Relaxed structures: P63/mmc NbSe2(0001) on Fm-3m ZrN(100)

12 cells of NbSe2(0001) on 12 of ZrN(100), with [1-210] along [01-2]; the film is strained by +3.9% and −3.0% in the plane and +0.0% along its normal. The learned potential PET-MAD placed the film on the substrate, for up to three pairs of terminations. DFT then relaxed up to 6 Å on each side of the interface, with the rest of the substrate held and the rest of the film rigid, and the same atoms of each slab alone.

The interface (72 N, 24 Nb, 48 Se and 72 Zr atoms), relaxed in r2SCAN+rVV10:
216
Lattice="3.2387 9.716 0 -12.9546 0 0 0 0 38.4" pbc="T T F"
N -12.95 0.001 7.316
N -9.712 0.001 7.316
N -6.473 0.001 7.316
N -3.234 0.001 7.316
N -9.712 3.24 7.316
N -6.473 3.24 7.316
N -3.234 3.24 7.316
N 0.004 3.24 7.316
N -9.712 6.478 7.316
N -6.473 6.478 7.316
N -3.234 6.478 7.316
N 0.004 6.478 7.316
Zr -11.334 1.62 7.52
Zr -8.095 1.62 7.52
Zr -4.856 1.62 7.52
Zr -1.618 1.62 7.52
Zr -11.334 4.858 7.52
Zr -8.095 4.858 7.52
Zr -4.856 4.858 7.52
Zr -1.618 4.858 7.52
Zr -8.095 8.097 7.52
Zr -4.857 8.097 7.52
Zr -1.618 8.097 7.52
Zr 1.621 8.097 7.52
N -11.333 1.619 9.671
N -8.095 1.619 9.671
N -4.856 1.619 9.671
N -1.617 1.619 9.671
Zr -9.716 3.237 9.704
Zr -6.478 3.237 9.704
Zr -3.239 3.237 9.704
Zr 0 3.237 9.704
N -11.333 4.857 9.671
N -8.095 4.857 9.671
N -4.856 4.857 9.671
N -1.617 4.857 9.671
Zr -9.716 6.476 9.704
Zr -6.478 6.476 9.704
Zr -3.239 6.476 9.704
Zr -0.001 6.476 9.704
N -8.095 8.096 9.671
N -4.856 8.096 9.671
N -1.617 8.096 9.671
N 1.621 8.096 9.671
Zr -6.478 9.715 9.704
Zr -3.239 9.715 9.704
Zr -0.001 9.715 9.704
Zr 3.238 9.715 9.704
N -9.716 0 11.981
N -6.477 0 11.981
N -3.239 0 11.981
N 0 0 11.981
Zr -11.335 1.619 11.981
Zr -8.097 1.619 11.981
Zr -4.858 1.619 11.981
Zr -1.619 1.619 11.981
N -9.716 3.239 11.981
N -6.477 3.239 11.981
N -3.239 3.239 11.981
N 0 3.239 11.981
Zr -8.097 4.858 11.981
Zr -4.858 4.858 11.981
Zr -1.619 4.858 11.981
Zr 1.619 4.858 11.981
N -9.716 6.477 11.981
N -6.477 6.477 11.981
N -3.239 6.477 11.981
N 0 6.477 11.981
Zr -8.097 8.097 11.981
Zr -4.858 8.097 11.981
Zr -1.619 8.097 11.981
Zr 1.619 8.097 11.981
Zr -9.716 0 14.271
Zr -6.477 0 14.271
Zr -3.239 0 14.271
Zr 0 0 14.271
N -11.335 1.619 14.271
N -8.097 1.619 14.271
N -4.858 1.619 14.271
N -1.619 1.619 14.271
Zr -9.716 3.239 14.271
Zr -6.477 3.239 14.271
Zr -3.239 3.239 14.271
Zr 0 3.239 14.271
N -8.097 4.858 14.271
N -4.858 4.858 14.271
N -1.619 4.858 14.271
N 1.619 4.858 14.271
Zr -9.716 6.477 14.271
Zr -6.477 6.477 14.271
Zr -3.239 6.477 14.271
Zr 0 6.477 14.271
N -8.097 8.097 14.271
N -4.858 8.097 14.271
N -1.619 8.097 14.271
N 1.619 8.097 14.271
Zr -11.329 1.621 16.546
Zr -4.855 1.625 16.54
Zr -1.614 1.624 16.539
Zr -8.092 4.857 16.537
Zr 1.611 4.857 16.534
Zr -8.088 8.104 16.535
Zr -1.626 8.086 16.537
Zr 1.621 8.098 16.523
N -12.95 0.003 16.622
Zr -8.083 1.627 16.551
Zr -4.866 4.849 16.558
Zr -1.635 4.856 16.551
N -9.716 6.479 16.608
N -0.005 6.474 16.627
Zr -4.854 8.091 16.554
N 0.002 9.713 16.611
N -9.706 0.005 16.681
N -9.715 3.242 16.673
N -6.476 3.239 16.68
N -3.239 3.236 16.69
N -0.001 3.239 16.696
N -6.477 6.48 16.658
N -3.246 6.471 16.703
N -3.236 9.713 16.661
N -4.815 1.583 18.73
N -1.608 1.571 18.744
N -8.129 4.902 18.731
N 1.622 8.092 18.743
N -11.316 1.619 18.767
N -8.05 1.649 18.76
N -4.915 4.83 18.755
N -1.638 4.849 18.772
N 1.61 4.894 18.752
Zr -9.735 6.492 18.839
N -8.115 8.106 18.759
N -4.861 8.099 18.778
N -1.598 8.085 18.76
Zr 0.024 9.699 18.842
Zr -12.927 0.007 18.862
Zr -9.689 0.018 18.928
Zr -3.221 3.235 18.942
Zr 0.004 3.24 18.94
Zr -9.739 3.251 18.892
Zr -6.496 6.5 18.898
Zr -0.018 6.467 18.859
Zr -3.216 9.693 18.886
Zr -6.486 3.234 18.989
Zr -3.254 6.472 18.986
Se -1.741 2.811 21.506
Se -11.19 3.475 21.516
Se -0.613 6.077 21.549
Se -3.155 8.514 21.542
Se -12.346 0.276 21.573
Se -8.902 1.058 21.59
Se -5.36 2.055 21.58
Se -7.654 4.265 21.568
Se -4.079 5.295 21.553
Se -10.109 6.776 21.56
Se -6.655 7.57 21.555
Se 0.375 9.305 21.555
Nb -4.815 0.102 23.207
Nb -1.335 0.894 23.217
Nb -3.694 3.322 23.204
Nb -0.206 4.109 23.189
Nb -9.668 4.843 23.2
Nb -6.134 5.674 23.221
Nb -2.597 6.588 23.222
Nb 0.883 7.367 23.218
Nb -8.605 8.082 23.242
Nb -10.824 1.604 23.256
Nb -7.288 2.408 23.284
Nb -5.116 8.889 23.254
Se -1.747 2.821 24.848
Se -11.226 3.567 24.844
Se -4.142 5.226 24.846
Se -0.642 6.029 24.842
Se -10.133 6.763 24.85
Se 0.385 9.281 24.849
Se -12.351 0.296 24.869
Se -8.849 1.092 24.886
Se -5.254 2.004 24.862
Se -7.703 4.363 24.86
Se -6.635 7.562 24.872
Se -3.097 8.474 24.858
Se -6.839 0.71 27.858
Se -3.33 1.52 27.858
Se 0.178 2.329 27.858
Se -9.268 3.139 27.858
Se -5.76 3.948 27.858
Se -2.251 4.758 27.858
Se 1.258 5.568 27.858
Se -8.188 6.378 27.858
Se -4.68 7.187 27.858
Se -1.171 7.997 27.858
Se 2.337 8.806 27.858
Se -7.109 9.616 27.858
Nb -4.87 0.2 29.499
Nb -1.361 1.01 29.499
Nb -10.807 1.82 29.499
Nb -7.299 2.629 29.499
Nb -3.79 3.439 29.499
Nb -0.282 4.249 29.499
Nb -9.728 5.058 29.499
Nb -6.219 5.868 29.499
Nb -2.711 6.678 29.499
Nb 0.798 7.487 29.499
Nb -8.648 8.297 29.499
Nb -5.14 9.107 29.499
Se -6.841 0.712 31.161
Se -3.333 1.522 31.161
Se 0.176 2.332 31.161
Se -9.27 3.141 31.161
Se -5.761 3.951 31.161
Se -2.253 4.761 31.161
Se 1.256 5.57 31.161
Se -8.19 6.38 31.161
Se -4.682 7.189 31.161
Se -1.173 7.999 31.161
Se 2.335 8.809 31.161
Se -7.111 9.618 31.161

The strained slab of P63/mmc NbSe2(0001) alone (24 Nb and 48 Se atoms), relaxed in r2SCAN+rVV10:
72
Lattice="3.2387 9.716 0 -12.9546 0 0 0 0 23.04" pbc="T T F"
Se -12.309 0.378 6.713
Se -8.801 1.188 6.713
Se -5.292 1.998 6.713
Se -1.783 2.807 6.713
Se -11.23 3.617 6.713
Se -7.721 4.427 6.713
Se -4.213 5.236 6.713
Se -0.704 6.046 6.713
Se -10.15 6.856 6.713
Se -6.641 7.665 6.713
Se -3.133 8.475 6.713
Se 0.376 9.285 6.713
Nb -4.829 0.069 8.378
Nb -1.32 0.878 8.378
Nb -10.766 1.688 8.378
Nb -7.258 2.497 8.378
Nb -3.749 3.307 8.378
Nb -0.241 4.117 8.378
Nb -9.687 4.926 8.378
Nb -6.178 5.736 8.378
Nb -2.67 6.546 8.378
Nb 0.839 7.355 8.378
Nb -8.607 8.165 8.378
Nb -5.099 8.975 8.378
Se -12.308 0.371 10.023
Se -8.799 1.18 10.023
Se -5.291 1.99 10.023
Se -1.782 2.8 10.023
Se -11.228 3.609 10.023
Se -7.72 4.419 10.023
Se -4.211 5.229 10.023
Se -0.703 6.038 10.023
Se -10.149 6.848 10.023
Se -6.64 7.658 10.023
Se -3.131 8.467 10.023
Se 0.377 9.277 10.023
Se -6.822 0.686 12.98
Se -3.314 1.496 12.98
Se 0.195 2.305 12.98
Se -9.251 3.115 12.98
Se -5.743 3.925 12.98
Se -2.234 4.734 12.98
Se 1.274 5.544 12.98
Se -8.172 6.354 12.98
Se -4.663 7.163 12.98
Se -1.155 7.973 12.98
Se 2.354 8.783 12.98
Se -7.092 9.592 12.98
Nb -4.853 0.176 14.621
Nb -1.344 0.986 14.621
Nb -10.79 1.796 14.621
Nb -7.282 2.605 14.621
Nb -3.773 3.415 14.621
Nb -0.265 4.225 14.621
Nb -9.711 5.034 14.621
Nb -6.202 5.844 14.621
Nb -2.694 6.654 14.621
Nb 0.815 7.463 14.621
Nb -8.631 8.273 14.621
Nb -5.123 9.083 14.621
Se -6.824 0.688 16.283
Se -3.316 1.498 16.283
Se 0.193 2.308 16.283
Se -9.253 3.117 16.283
Se -5.745 3.927 16.283
Se -2.236 4.737 16.283
Se 1.273 5.546 16.283
Se -8.173 6.356 16.283
Se -4.665 7.166 16.283
Se -1.156 7.975 16.283
Se 2.352 8.785 16.283
Se -7.094 9.595 16.283
